Relaxed structures from a DFT study of atomic I adsorbed on Si-terminated tetragonal MoSi2(112) precovered with 14.5 O per nm²

They can include metastable forms and reference structures, such as a clean host or a free molecule. Learned potentials proposed many of the starting structures, and made any amorphous part.

A slab (IMo24O18Si60), relaxed in rev-vdW-DF2 with the first 48 atoms held:
103
Lattice="12.8556 0 0 -3.222 9.6417 0 0 0 25" pbc="T T F"
Si 3.178 3.18 6
Si 9.606 3.18 6
Si -0.039 6.394 6
Si 6.389 6.394 6
Si 3.172 9.608 6
Si 9.6 9.608 6
Si 5.609 2.397 6.673
Si 12.036 2.397 6.673
Si 2.392 5.611 6.673
Si 8.82 5.611 6.673
Si -0.825 8.825 6.673
Si 5.603 8.825 6.673
Mo 1.581 1.583 7.321
Mo 8.009 1.583 7.321
Mo 4.793 4.797 7.321
Mo 11.22 4.797 7.321
Mo 1.576 8.011 7.321
Mo 8.004 8.011 7.321
Si 3.982 0.769 7.968
Si 10.41 0.769 7.968
Si 0.765 3.983 7.968
Si 7.193 3.983 7.968
Si 3.977 7.197 7.968
Si 10.404 7.197 7.968
Si 3.196 3.199 8.641
Si 9.624 3.199 8.641
Si -0.02 6.413 8.641
Si 6.407 6.413 8.641
Si 3.191 9.627 8.641
Si 9.619 9.627 8.641
Mo 5.597 2.385 9.289
Mo 12.024 2.385 9.289
Mo 2.38 5.599 9.289
Mo 8.808 5.599 9.289
Mo -0.836 8.813 9.289
Mo 5.591 8.813 9.289
Si 1.57 1.571 9.937
Si 7.997 1.571 9.937
Si 4.781 4.785 9.937
Si 11.209 4.785 9.937
Si 1.564 7.999 9.937
Si 7.992 7.999 9.937
Si 4 0.787 10.609
Si 10.428 0.787 10.609
Si 0.784 4.001 10.609
Si 7.212 4.001 10.609
Si 3.995 7.215 10.609
Si 10.423 7.215 10.609
Mo 3.199 3.209 11.18
Mo -0.034 6.438 11.187
Mo 6.39 6.41 11.185
Mo 3.191 9.629 11.221
Mo 9.636 9.618 11.179
Mo 9.632 3.179 11.351
Si -0.767 2.313 11.977
Si 5.574 2.415 11.996
Si 2.397 5.604 12.007
Si 8.736 5.627 11.99
Si 5.624 8.72 12.032
Si -0.815 8.821 12.175
Si 8.179 1.394 12.516
Si 1.705 1.697 12.498
Si -1.558 4.903 12.519
Si 4.829 4.926 12.535
Si 8.096 8.04 12.455
Si 1.605 8.143 12.572
Mo 0.774 3.997 13.067
Mo 10.369 7.22 13.122
Mo 10.563 0.635 13.171
Mo 4.046 0.839 13.207
Mo 7.123 4.028 13.197
Mo 3.882 7.253 13.213
Si 9.605 3.089 13.945
O 8.089 2.173 14.064
O 12.428 0.718 14.636
O 0.391 5.504 14.634
Si 2.098 5.838 14.593
Si -2.506 9.142 14.58
Si -0.293 2.427 14.741
O 8.851 4.354 14.72
O 10.862 2.616 14.946
O 3.765 2.663 14.906
O 5.389 7.05 14.915
O 3.84 9.065 14.94
O 6.548 9.506 14.872
Si 9.309 5.969 15.044
Si -0.995 6.469 14.999
Si 5.419 3.259 15.085
Si 2.198 3.359 15.078
Si 6.426 5.691 15.054
Si 5.717 0.461 15.16
Si 0.201 9.088 15.389
Si 5.365 8.64 15.514
O 1.877 0.081 15.608
O 7.816 6.353 15.72
O 6.119 1.941 15.799
O 2.611 4.81 15.81
O -0.063 7.535 15.846
O 0.891 2.671 15.931
O 5.591 4.616 16.044
O 10.686 5.794 16.012
O 1.49 9.482 16.348
I 5.408 8.663 17.921
